Relaxed point defects in AlSbO4 (P-421m)

Each is one defect in a periodic cell, named by the atoms that it adds and removes. Nearby atoms may have rearranged, and its site needn't be the most stable one. Unless it was free, the lattice is the bulk crystal's, which may come from another functional.

O in place of one Sb atom (Al24O97Sb23, charge -1), loosely relaxed in r2SCAN:
144
Lattice="9.0327 0 0 0 9.0327 0 0 0 18.0541" pbc="T T T"
O 3.171 0.91 0.674
O 7.681 0.909 0.683
O 1.348 3.608 0.683
O 5.858 3.606 0.673
O 3.172 5.432 0.674
O 7.683 5.431 0.672
O 1.347 8.117 0.674
O 5.857 8.117 0.675
Al 4.514 2.258 0.775
Al 9.031 2.258 0.845
Al 4.515 6.774 0.778
Al 9.031 6.774 0.775
Sb 2.261 4.521 2.111
Sb 6.771 4.518 2.104
Sb 2.259 9.031 2.105
Sb 6.768 9.028 2.112
O 0.862 1.395 2.297
O 5.376 1.395 2.268
O 3.653 3.122 2.268
O 8.168 3.122 2.296
O 0.861 5.913 2.268
O 5.376 5.914 2.268
O 3.654 7.635 2.269
O 8.167 7.636 2.268
O 3.172 0.913 3.729
O 7.686 0.913 3.736
Al 4.515 2.259 3.674
Al 9.031 2.259 3.711
O 1.344 3.604 3.736
O 5.858 3.604 3.728
O 3.171 5.431 3.732
O 7.686 5.431 3.728
Al 4.515 6.774 3.68
Al 9.031 6.775 3.674
O 1.344 8.118 3.728
O 5.858 8.118 3.733
Sb 2.255 0.002 5.179
Sb 6.773 0 5.185
Sb 2.257 4.517 5.186
Sb 6.775 4.515 5.18
O 0.86 1.397 5.278
O 5.379 1.395 5.256
O 3.651 3.123 5.255
O 8.17 3.12 5.278
O 0.863 5.911 5.255
O 5.378 5.912 5.258
O 3.652 7.638 5.258
O 8.167 7.639 5.256
Al 4.515 2.259 6.625
Al -0.001 6.775 6.625
Al 4.515 6.775 6.635
Al -0.001 2.259 6.683
O 3.17 0.908 6.766
O 7.683 0.91 6.773
O 1.348 3.608 6.774
O 5.861 3.609 6.767
O 3.161 5.421 6.778
O 7.681 5.43 6.766
O 1.35 8.121 6.766
O 5.87 8.13 6.777
O 0.845 1.413 8.248
O 5.389 1.415 8.209
O 3.642 3.103 8.209
O 8.185 3.105 8.249
O 0.843 5.902 8.209
O 5.38 5.913 8.2
O 3.653 7.64 8.201
O 8.187 7.649 8.209
Sb 2.235 0.023 8.262
Sb 6.784 0.012 8.27
Sb 2.247 4.507 8.271
Sb 6.796 4.495 8.262
O 3.184 0.823 9.787
O 7.612 0.839 9.84
Sb 4.516 2.259 9.79
O 1.419 3.678 9.841
O 5.845 3.698 9.787
O 3.124 5.383 9.806
O 7.595 5.444 9.788
Sb 4.516 6.775 9.779
Sb 9.031 6.775 9.79
O 1.438 8.105 9.786
O 5.908 8.168 9.806
Sb -0.001 2.26 9.966
O 0.989 1.26 11.168
O 8.033 3.249 11.17
O 3.596 7.701 11.25
O 5.422 1.357 11.279
O 3.613 3.161 11.279
O 0.9 5.871 11.278
O 5.439 5.858 11.253
O 8.129 7.68 11.278
Al 2.219 0.039 11.432
Al 6.805 0.031 11.443
Al 6.812 4.478 11.434
Al 2.229 4.487 11.451
O 3.131 0.848 12.825
O 5.898 3.671 12.829
O 3.151 5.412 12.767
O 7.619 5.391 12.829
Sb 4.514 6.781 12.841
O 5.887 8.148 12.771
O 1.409 8.158 12.825
O 7.531 0.757 12.885
Sb 4.515 2.258 12.88
O 1.501 3.762 12.879
Sb -0.001 6.774 12.88
O 9.022 2.229 13.414
O 5.397 1.326 14.349
O 0.791 1.458 14.298
O 8.26 3.022 14.27
O 3.632 3.19 14.349
Al 6.697 4.591 14.332
O 0.931 5.893 14.348
O 5.412 5.882 14.334
O 3.616 7.678 14.335
O 8.099 7.657 14.349
Al 2.318 8.969 14.33
Al 6.79 0.016 14.379
Al 2.234 4.494 14.371
O 3.05 0.899 15.755
O 7.646 0.874 15.82
O 1.38 3.641 15.819
O 5.978 3.619 15.752
O 7.672 5.308 15.751
O 3.114 5.374 15.787
O 1.36 8.236 15.756
O 5.913 8.174 15.79
Sb 4.514 2.258 15.937
Sb 4.511 6.776 15.941
Sb 9.032 6.774 15.936
Sb 0.001 2.255 16.059
Al 2.255 0 17.274
Al 2.266 4.527 17.28
Al 6.774 4.514 17.272
Al 6.762 9.022 17.282
O 5.416 1.342 17.375
O 3.612 3.175 17.375
O 8.111 3.177 17.446
O 0.914 5.872 17.375
O 5.433 5.856 17.365
O 3.596 7.693 17.368
O 8.114 7.675 17.374
O 0.918 1.337 17.45

O in place of one Sb atom (Al24O97Sb23, charge -5), loosely relaxed in r2SCAN:
144
Lattice="9.0327 0 0 0 9.0327 0 0 0 18.0541" pbc="T T T"
O 3.172 0.904 0.68
O 7.689 0.901 0.672
Al 0.006 2.249 0.737
O 1.354 3.598 0.673
O 5.876 3.597 0.691
O 3.169 5.419 0.683
O 7.691 5.411 0.692
O 1.35 8.116 0.68
O 5.869 8.119 0.683
Al 4.527 2.252 0.785
Al 0.002 6.76 0.785
Al 4.523 6.764 0.786
Sb 2.264 4.499 2.118
Sb 6.787 4.499 2.142
Sb 2.269 9.017 2.119
Sb 6.789 9.024 2.119
O 0.872 1.383 2.25
O 8.186 3.099 2.244
O 5.391 1.391 2.267
O 3.67 3.107 2.268
O 0.864 5.897 2.268
O 5.386 5.9 2.271
O 3.668 7.617 2.269
O 8.179 7.616 2.267
O 3.201 0.879 3.72
O 7.693 0.872 3.72
Al 0.011 2.243 3.67
Al 4.538 2.251 3.693
O 1.379 3.596 3.72
O 5.875 3.601 3.746
O 3.184 5.418 3.727
O 7.686 5.407 3.746
Al 0.001 6.747 3.693
Al 4.538 6.746 3.705
O 1.372 8.087 3.721
O 5.864 8.103 3.722
O 0.901 1.359 5.187
O 5.407 1.393 5.238
O 3.673 3.102 5.227
O 8.207 3.079 5.157
Sb 2.287 4.512 5.208
O 0.863 5.882 5.237
O 8.178 7.601 5.224
Sb 2.293 8.993 5.196
Sb 6.771 8.993 5.202
Sb 6.807 4.476 5.264
O 5.397 5.897 5.253
O 3.691 7.594 5.251
Al 0.069 2.183 6.632
Al 4.545 2.265 6.634
Al 9.024 6.742 6.635
O 7.718 0.834 6.702
O 3.253 0.858 6.725
O 1.393 3.585 6.716
Al 4.557 6.731 6.687
O 1.395 8.036 6.725
O 5.802 3.651 6.791
O 3.147 5.397 6.817
O 7.655 5.461 6.797
O 5.887 8.143 6.817
O 8.121 3.078 7.745
O 0.897 1.362 8.046
O 5.42 1.449 8.238
O 3.641 3.063 8.183
O 0.81 5.871 8.241
O 5.406 5.885 8.215
O 8.221 7.642 8.182
O 3.623 7.663 8.203
Sb 2.193 0.062 8.255
Sb 6.874 0.081 8.325
Sb 2.181 4.42 8.33
Sb 6.951 4.336 8.419
Sb 4.52 6.773 9.747
O 3.156 0.83 9.833
Sb 4.477 2.276 9.798
O 8.122 3.163 9.839
O 3.138 5.431 9.819
Sb 9.012 6.814 9.798
O 1.425 8.135 9.834
O 5.858 8.157 9.817
O 7.66 0.684 9.905
O 1.566 3.638 9.908
O 5.679 3.815 9.881
O 7.475 5.61 9.88
O 5.426 1.379 11.287
O 3.606 3.15 11.349
O 0.88 5.868 11.29
O 5.38 5.913 11.341
O 3.586 7.705 11.288
Al 6.807 0.031 11.38
O 0.969 1.291 11.383
O 7.978 3.365 11.358
Al 2.224 4.484 11.384
O 8.137 7.682 11.35
Al 2.211 0.046 11.456
Al 6.683 4.611 11.488
Sb 0.021 2.24 12.69
O 7.596 0.88 12.812
O 1.384 3.694 12.818
O 3.095 5.396 12.808
O 5.896 8.197 12.807
O 3.18 0.819 12.858
Sb 4.522 2.25 12.885
O 5.85 3.703 12.868
O 7.583 5.446 12.874
Sb 0.007 6.769 12.886
Sb 4.468 6.823 12.874
O 1.438 8.113 12.859
O 0.902 1.355 14.298
O 3.592 3.16 14.347
O 8.13 3.162 14.26
O 5.405 5.884 14.338
O 8.131 7.702 14.347
Al 2.236 0.021 14.38
Al 6.781 0.013 14.352
O 5.436 1.359 14.359
Al 2.246 4.509 14.354
Al 6.779 4.512 14.379
O 0.898 5.855 14.36
O 3.589 7.701 14.374
O 3.116 0.865 15.808
O 7.629 0.857 15.788
O 1.401 3.659 15.789
O 5.912 3.66 15.803
O 3.116 5.372 15.797
O 7.629 5.379 15.804
O 1.393 8.174 15.808
O 5.917 8.173 15.795
Sb -0.001 2.258 15.868
Sb 4.52 6.769 15.948
Sb 4.512 2.262 15.952
Sb 9.027 6.778 15.952
Al 2.251 0.005 17.281
Al 6.777 0.002 17.272
O 0.903 1.353 17.347
O 8.129 3.159 17.344
Al 2.253 4.511 17.274
Al 6.784 4.505 17.292
O 5.427 1.348 17.387
O 3.611 3.17 17.394
O 0.907 5.861 17.387
O 5.43 5.858 17.392
O 3.609 7.68 17.39
O 8.118 7.678 17.394

O in place of one Sb atom (Al24O97Sb23, charge -2, atomic moments summing to 0.9 μB), loosely relaxed in r2SCAN:
144
Lattice="9.0327 0 0 0 9.0327 0 0 0 18.0541" pbc="T T T"
O 3.17 0.914 0.677
O 7.684 0.91 0.687
O 1.346 3.606 0.687
O 5.86 3.602 0.677
O 3.174 5.433 0.679
O 7.687 5.43 0.676
O 1.342 8.119 0.678
O 5.856 8.115 0.679
Al 4.515 2.258 0.771
Al 9.032 2.258 0.818
Al 4.515 6.774 0.769
Al 9.031 6.774 0.771
Sb 2.258 -0.001 2.096
Sb 2.261 4.52 2.101
Sb 6.773 4.517 2.096
Sb 6.77 9.029 2.101
O 0.862 1.395 2.295
O 5.376 1.394 2.274
O 3.654 3.122 2.274
O 8.168 3.122 2.294
O 0.863 5.913 2.274
O 5.378 5.912 2.272
O 3.653 7.637 2.273
O 8.167 7.635 2.274
O 3.17 0.913 3.731
O 7.686 0.912 3.737
Al 4.515 2.258 3.671
Al 9.031 2.258 3.701
O 1.344 3.604 3.737
O 5.859 3.603 3.73
O 3.171 5.43 3.734
O 7.687 5.43 3.73
Al 4.515 6.774 3.674
Al 9.032 6.774 3.671
O 1.344 8.119 3.73
O 5.859 8.119 3.734
Sb 2.256 0.002 5.178
Sb 6.773 0 5.182
Sb 2.257 4.516 5.182
Sb 6.774 4.515 5.177
O 0.861 1.396 5.277
O 5.378 1.395 5.256
O 3.652 3.122 5.256
O 8.169 3.121 5.277
O 0.863 5.912 5.256
O 5.378 5.912 5.256
O 3.652 7.638 5.256
O 8.168 7.637 5.256
Al 4.515 2.259 6.625
Al 4.515 6.775 6.634
Al 9.032 6.774 6.625
Al 9.032 2.258 6.681
O 3.169 0.907 6.764
O 7.683 0.91 6.77
O 1.347 3.607 6.77
O 5.861 3.61 6.764
O 3.158 5.418 6.777
O 7.68 5.428 6.764
O 1.35 8.121 6.764
O 5.872 8.131 6.777
O 0.846 1.411 8.247
O 5.39 1.418 8.204
O 3.64 3.099 8.204
O 8.184 3.105 8.247
O 0.839 5.9 8.204
O 5.378 5.913 8.193
O 3.653 7.637 8.194
O 8.19 7.649 8.204
Sb 2.236 0.022 8.263
Sb 6.787 0.014 8.275
Sb 2.243 4.503 8.276
Sb 6.795 4.495 8.264
O 3.187 0.82 9.78
O 7.614 0.841 9.834
Sb 4.515 2.259 9.793
O 1.416 3.676 9.835
O 5.84 3.7 9.78
O 3.122 5.382 9.804
O 7.593 5.447 9.781
Sb 4.515 6.774 9.779
Sb 9.031 6.775 9.793
O 1.439 8.1 9.78
O 5.909 8.168 9.804
Sb 9.031 2.259 9.989
O 0.996 1.254 11.175
O 8.027 3.256 11.178
O 5.439 5.853 11.241
O 3.592 7.7 11.239
O 5.417 1.354 11.272
O 3.614 3.163 11.272
O 0.902 5.874 11.272
O 8.126 7.676 11.272
Al 2.23 0.027 11.437
Al 6.799 4.491 11.439
Al 6.795 0.022 11.466
Al 2.236 4.496 11.47
O 3.141 0.844 12.817
O 5.888 3.674 12.82
O 3.166 5.427 12.768
O 7.615 5.402 12.819
O 1.413 8.148 12.817
O 5.866 8.127 12.769
O 7.512 0.741 12.871
Sb 4.514 2.259 12.885
O 1.515 3.776 12.869
Sb 4.513 6.779 12.862
Sb 9.032 6.773 12.885
O 9.029 2.24 13.396
O 0.811 1.453 14.317
O 8.245 3.05 14.299
Al 6.73 4.558 14.338
O 5.42 5.872 14.346
O 3.606 7.685 14.346
Al 2.288 9 14.338
Al 6.8 0.027 14.37
O 5.393 1.327 14.353
O 3.636 3.189 14.354
Al 2.226 4.486 14.366
O 0.93 5.896 14.354
O 8.101 7.653 14.354
O 3.056 0.899 15.765
O 7.64 0.867 15.831
O 5.974 3.617 15.762
O 1.39 3.65 15.833
O 7.673 5.313 15.761
O 3.115 5.376 15.787
O 1.358 8.231 15.766
O 5.913 8.174 15.788
Sb 4.515 2.258 15.946
Sb -0.001 6.774 15.945
Sb 4.512 6.776 15.944
Sb 0 2.258 16.03
Al 2.252 0.004 17.268
Al 2.265 4.525 17.273
Al 6.777 4.511 17.267
Al 6.765 9.024 17.273
O 0.914 1.342 17.435
O 5.411 1.338 17.383
O 3.619 3.179 17.383
O 8.115 3.174 17.434
O 0.919 5.878 17.384
O 5.433 5.857 17.37
O 3.597 7.693 17.374
O 8.11 7.67 17.383

O in place of one Sb atom (Al24O97Sb23, charge -4, atomic moments summing to 0.9 μB), loosely relaxed in r2SCAN:
144
Lattice="9.0327 0 0 0 9.0327 0 0 0 18.0541" pbc="T T T"
O 3.172 0.903 0.679
O 7.69 0.903 0.674
O 1.352 3.598 0.674
O 5.869 3.598 0.674
O 3.171 5.418 0.679
O 7.69 5.419 0.674
O 1.352 8.116 0.68
O 5.87 8.117 0.679
Al 0.005 2.25 0.763
Al 4.521 2.252 0.779
Al 0.003 6.767 0.779
Al 4.52 6.767 0.78
Sb 2.257 4.508 2.114
Sb 6.778 4.51 2.109
Sb 2.26 9.028 2.118
Sb 6.78 9.031 2.114
O 0.862 1.393 2.264
O 5.38 1.394 2.265
O 3.658 3.113 2.263
O 8.175 3.112 2.258
O 0.861 5.908 2.264
O 5.379 5.91 2.265
O 3.659 7.629 2.265
O 8.175 7.629 2.263
O 3.179 0.899 3.723
O 7.678 0.898 3.724
Al 4.518 2.257 3.68
Al 9.031 2.257 3.69
O 1.357 3.61 3.724
O 5.856 3.611 3.717
O 3.172 5.429 3.725
O 7.677 5.431 3.717
Al 4.518 6.77 3.69
Al 9.031 6.77 3.68
O 1.356 8.108 3.723
O 5.859 8.117 3.725
Sb 2.255 -0.001 5.196
O 0.861 1.394 5.222
O 5.385 1.403 5.234
O 3.649 3.113 5.225
O 8.174 3.114 5.2
Sb 2.268 4.525 5.201
Sb 6.778 4.51 5.194
O 0.853 5.904 5.234
O 5.368 5.92 5.238
O 3.659 7.629 5.246
O 8.175 7.639 5.225
Sb 6.763 9.02 5.202
Al 4.513 2.263 6.619
Al 9.025 6.775 6.619
O 3.218 0.884 6.736
O 7.682 0.887 6.727
Al 0.005 2.251 6.692
O 1.368 3.607 6.727
O 5.781 3.661 6.73
O 7.627 5.507 6.729
Al 4.515 6.774 6.655
O 1.372 8.07 6.736
O 3.143 5.409 6.809
O 5.879 8.146 6.81
O 8.12 3.168 7.931
O 0.86 1.395 8.081
O 5.389 1.436 8.209
O 3.654 3.099 8.204
O 0.819 5.899 8.209
O 5.388 5.9 8.208
O 8.189 7.634 8.204
O 3.612 7.677 8.195
Sb 2.164 0.092 8.262
Sb 6.85 0.079 8.318
Sb 2.178 4.439 8.318
Sb 6.833 4.456 8.254
Sb 4.485 6.804 9.749
O 3.158 0.833 9.831
Sb 4.506 2.261 9.786
O 5.855 3.706 9.84
O 3.147 5.422 9.807
O 7.582 5.433 9.84
Sb 9.028 6.783 9.786
O 1.423 8.131 9.83
O 5.867 8.142 9.807
O 7.587 0.765 9.896
O 1.492 3.701 9.895
O 8.364 2.928 10.182
O 5.423 1.363 11.294
O 3.632 3.164 11.308
O 0.892 5.865 11.293
O 5.395 5.893 11.288
O 3.59 7.699 11.294
O 8.124 7.656 11.308
Al 6.813 0.026 11.387
O 0.984 1.272 11.407
Al 2.23 4.475 11.387
Al 6.695 4.593 11.446
Al 2.224 0.032 11.464
O 8.019 3.266 11.47
O 7.627 0.842 12.825
Sb 0.102 2.154 12.801
O 1.413 3.662 12.825
O 5.874 3.684 12.831
O 3.114 5.38 12.792
O 7.604 5.414 12.831
O 5.908 8.174 12.792
O 3.182 0.818 12.859
Sb 4.522 2.248 12.882
Sb 0.007 6.767 12.881
Sb 4.499 6.79 12.867
O 1.438 8.106 12.859
O 5.448 1.353 14.344
O 8.158 3.13 14.281
O 3.604 3.159 14.343
O 0.902 5.841 14.344
O 5.427 5.861 14.326
O 8.13 7.683 14.342
Al 6.786 0.002 14.36
O 0.941 1.315 14.368
Al 2.253 4.502 14.36
Al 6.799 4.489 14.368
O 3.61 7.678 14.354
Al 2.272 9.016 14.397
O 3.138 0.844 15.811
O 7.637 0.85 15.793
O 5.926 3.645 15.789
O 1.405 3.651 15.793
O 3.122 5.367 15.789
O 7.643 5.362 15.789
O 1.411 8.15 15.811
O 5.921 8.166 15.789
Sb 0.002 2.254 15.916
Sb 4.524 2.251 15.948
Sb 0.004 6.764 15.949
Sb 4.528 6.76 15.941
Al 2.26 4.506 17.274
Al 6.784 4.503 17.277
Al 2.261 9.027 17.285
Al 6.782 9.027 17.274
O 0.911 1.344 17.371
O 5.434 1.342 17.387
O 3.614 3.163 17.384
O 8.127 3.16 17.369
O 0.913 5.854 17.387
O 5.436 5.852 17.383
O 3.617 7.671 17.385
O 8.125 7.674 17.384

Al in place of one O atom (Al25O95Sb24, charge +3), loosely relaxed in r2SCAN:
144
Lattice="9.0327 0 0 0 9.0327 0 0 0 18.0541" pbc="T T T"
O 5.876 3.578 0.635
O 3.207 5.438 0.632
O 7.584 0.818 0.685
O 3.171 0.93 0.679
Al 0.073 4.536 0.732
O 7.586 5.458 0.679
Al 4.483 6.8 0.747
O 5.844 8.077 0.652
O 1.361 8.184 0.678
Al 8.939 1.879 0.789
Al 4.536 2.211 0.765
Al 8.979 7.106 0.831
Sb 2.322 4.355 2.019
Sb 2.312 0.009 2.127
O 8.307 3.278 2.07
Sb 6.61 4.508 2.144
O 0.662 5.857 2.093
Sb 6.645 8.975 2.144
O 0.858 1.392 2.253
O 5.351 1.367 2.269
O 3.773 3.094 2.265
O 5.322 5.923 2.258
O 3.67 7.651 2.252
O 8.118 7.697 2.307
O 3.095 5.409 3.633
O 3.145 0.912 3.744
O 7.642 0.961 3.684
Al 4.517 2.216 3.715
Al 0.022 2.253 3.7
O 5.897 3.534 3.73
O 7.636 5.405 3.693
Al 8.995 6.744 3.659
Al 4.455 6.755 3.684
O 1.347 8.079 3.677
O 1.341 3.554 3.753
O 5.829 8.101 3.766
Sb 6.791 0.016 5.184
O 0.828 1.347 5.246
O 3.668 3.133 5.242
O 8.168 3.118 5.242
Sb 2.25 4.51 5.154
Sb 6.771 4.506 5.197
O 0.837 5.898 5.215
O 5.343 5.866 5.231
O 3.617 7.601 5.239
O 8.168 7.641 5.232
Sb 2.221 8.991 5.179
O 5.373 1.382 5.259
Al 0.003 2.254 6.623
Al 4.503 2.252 6.623
Al 4.513 6.763 6.612
Al 9.025 6.766 6.61
O 3.15 0.895 6.754
O 7.682 0.911 6.779
O 1.348 3.594 6.761
O 5.872 3.594 6.779
O 3.151 5.424 6.757
O 7.674 5.428 6.768
O 1.339 8.103 6.779
O 5.869 8.111 6.76
O 0.86 1.394 8.224
O 5.365 1.386 8.222
O 3.657 3.111 8.219
O 8.181 3.12 8.226
Sb 2.253 4.508 8.246
O 0.849 5.903 8.217
O 5.373 5.906 8.217
O 3.66 7.632 8.214
O 8.17 7.628 8.223
Sb 6.776 4.511 8.267
Sb 2.26 9.03 8.258
Sb 6.767 9.022 8.257
O 3.118 0.858 9.824
O 7.633 0.859 9.822
Sb 0.004 2.255 9.796
Sb 4.518 2.255 9.792
O 5.923 3.648 9.827
O 1.404 3.654 9.822
O 3.114 5.376 9.812
O 7.636 5.374 9.828
Sb 0.004 6.772 9.791
Sb 4.515 6.771 9.785
O 1.404 8.169 9.823
O 5.917 8.167 9.825
O 0.912 1.346 11.284
O 5.436 1.35 11.278
O 3.62 3.176 11.275
O 8.133 3.17 11.286
O 0.912 5.869 11.283
O 5.433 5.86 11.268
O 3.616 7.687 11.273
O 8.133 7.692 11.278
Al 2.266 0.001 11.435
Al 6.786 0.007 11.434
Al 2.269 4.525 11.417
Al 6.784 4.516 11.436
O 3.123 0.878 12.797
O 7.658 0.878 12.816
O 1.414 3.657 12.796
O 5.928 3.651 12.812
O 3.137 5.396 12.787
O 7.646 5.386 12.807
O 1.398 8.171 12.812
O 5.937 8.175 12.798
Sb 0.02 2.269 12.881
Sb 4.525 2.258 12.87
Sb 4.546 6.783 12.858
Sb 9.031 6.785 12.878
O 0.934 1.354 14.35
O 5.439 1.351 14.333
O 3.622 3.183 14.331
Al 2.283 4.533 14.325
O 0.901 5.846 14.34
O 5.463 5.889 14.331
O 3.637 7.73 14.303
Al 6.823 0.049 14.381
O 8.172 3.202 14.362
Al 6.783 4.514 14.373
O 8.137 7.694 14.36
Al 2.257 9.022 14.372
O 3.161 5.468 15.693
O 3.101 0.863 15.791
O 7.67 0.951 15.849
O 5.934 3.628 15.806
O 1.473 3.695 15.814
O 7.64 5.351 15.839
O 1.409 8.119 15.828
O 5.961 8.217 15.782
Sb 4.508 2.24 15.93
Sb 0.001 6.742 15.947
Sb 4.551 6.866 15.899
Sb 0.086 2.302 15.952
Al 2.532 4.655 17.139
Al 6.615 4.569 17.24
Al 2.3 0.003 17.273
Al 6.735 0.002 17.266
O 5.378 5.888 17.34
O 5.408 1.341 17.375
O 0.947 1.363 17.421
O 3.599 3.182 17.387
O 3.604 7.701 17.357
O 8.142 7.694 17.373
O 0.857 5.687 17.493
O 8.382 3.274 17.572

Al in place of one O atom (Al25O95Sb24, charge +5), loosely relaxed in r2SCAN:
144
Lattice="9.0327 0 0 0 9.0327 0 0 0 18.0541" pbc="T T T"
O 3.065 0.948 0.53
O 7.59 0.818 0.694
O 5.879 3.622 0.702
O 7.648 5.46 0.699
O 1.321 8.089 0.698
O 5.82 8.111 0.673
Al 8.735 2.111 0.839
Al 4.629 2.262 0.782
O 3.191 5.385 0.791
Al 8.924 6.809 0.804
Al 4.624 6.777 0.867
Sb 2.242 0.038 2.116
O 0.861 1.479 2.185
O 3.574 3.111 2.201
O 8.198 3.154 2.24
Sb 6.768 4.541 2.154
O 0.853 5.85 2.22
O 3.641 7.664 2.245
Sb 6.703 8.981 2.168
O 5.323 1.384 2.257
Sb 2.347 4.614 2.313
O 5.358 5.92 2.316
O 8.143 7.621 2.286
O 3.132 0.938 3.711
O 7.666 0.919 3.697
Al 4.505 2.244 3.72
Al 9.021 2.272 3.702
O 5.841 3.603 3.718
O 7.687 5.423 3.739
Al 4.516 6.822 3.75
Al 9.003 6.788 3.727
O 1.327 8.135 3.696
O 1.361 3.626 3.76
O 3.19 5.471 3.83
O 5.838 8.132 3.763
Sb 2.236 0.003 5.187
Sb 6.784 0.029 5.206
O 0.847 1.406 5.239
O 5.367 1.402 5.25
O 8.161 3.127 5.244
Sb 6.754 4.517 5.199
O 3.639 3.133 5.261
Sb 2.238 4.517 5.279
O 0.859 5.921 5.264
O 5.379 5.928 5.273
O 3.645 7.662 5.265
O 8.163 7.652 5.256
Al 4.507 2.26 6.639
Al 9.018 2.262 6.635
Al 4.517 6.795 6.647
Al 9.018 6.784 6.644
O 3.149 0.921 6.772
O 7.679 0.924 6.786
O 1.333 3.606 6.819
O 5.858 3.608 6.784
O 3.16 5.436 6.815
O 7.68 5.426 6.78
O 1.336 8.132 6.779
O 5.866 8.14 6.779
O 0.849 1.4 8.234
O 5.368 1.4 8.23
O 3.649 3.126 8.24
O 8.165 3.123 8.234
O 0.854 5.918 8.245
O 5.375 5.924 8.234
O 3.658 7.645 8.234
O 8.167 7.64 8.235
Sb 2.252 0.007 8.265
Sb 6.77 0.006 8.272
Sb 2.253 4.523 8.304
Sb 6.772 4.523 8.27
O 3.109 0.867 9.836
O 7.627 0.864 9.84
Sb 4.513 2.26 9.793
Sb 9.025 2.262 9.792
O 5.913 3.658 9.838
O 7.629 5.379 9.841
Sb 4.518 6.781 9.793
Sb 9.027 6.781 9.802
O 1.398 8.175 9.837
O 5.916 8.178 9.84
O 1.397 3.655 9.857
O 3.117 5.386 9.856
O 0.91 1.342 11.28
O 5.407 1.345 11.291
O 3.599 3.174 11.286
O 8.138 3.17 11.296
O 0.916 5.857 11.29
O 5.413 5.873 11.291
O 3.596 7.702 11.278
O 8.137 7.686 11.302
Al 2.253 0.007 11.428
Al 2.261 4.52 11.447
Al 6.769 4.515 11.419
Al 6.773 9.031 11.418
O 3.092 0.882 12.841
O 7.631 0.873 12.799
O 1.424 3.631 12.848
O 5.907 3.651 12.806
O 3.114 5.386 12.838
O 7.645 5.383 12.798
Sb 4.484 6.802 12.843
O 1.414 8.153 12.833
O 5.906 8.168 12.8
Sb 0.022 2.236 12.856
Sb 4.498 2.272 12.853
Sb 0.028 6.748 12.866
O 5.435 1.304 14.293
O 8.113 3.212 14.281
Al 6.8 4.555 14.309
O 5.46 5.868 14.273
O 8.12 7.696 14.304
Al 6.791 9.022 14.299
Al 2.209 0.002 14.36
O 0.831 1.309 14.371
O 3.669 3.161 14.395
Al 2.267 4.473 14.382
O 0.887 5.827 14.385
O 3.645 7.739 14.37
O 3.168 5.423 15.715
O 7.568 0.857 15.801
O 6.034 3.684 15.796
O 7.612 5.393 15.804
Sb 4.676 6.765 15.848
O 1.382 8.151 15.82
O 5.936 8.2 15.794
O 3.033 0.987 15.934
Sb 4.771 2.258 15.889
Sb 8.815 2.312 15.89
O 1.442 3.435 15.854
Sb 8.937 6.807 15.908
Al 2.301 2.3 16.978
Al 6.792 4.567 17.326
Al 2.527 5.748 17.297
O 3.464 7.403 17.347
Al 2.224 8.77 17.318
Al 6.752 8.982 17.301
O 5.469 1.316 17.394
O 0.837 1.458 17.433
O 3.741 3.155 17.362
O 5.39 5.85 17.384
O 0.825 5.902 17.395
O 8.094 7.701 17.382
O 8.135 3.206 17.464
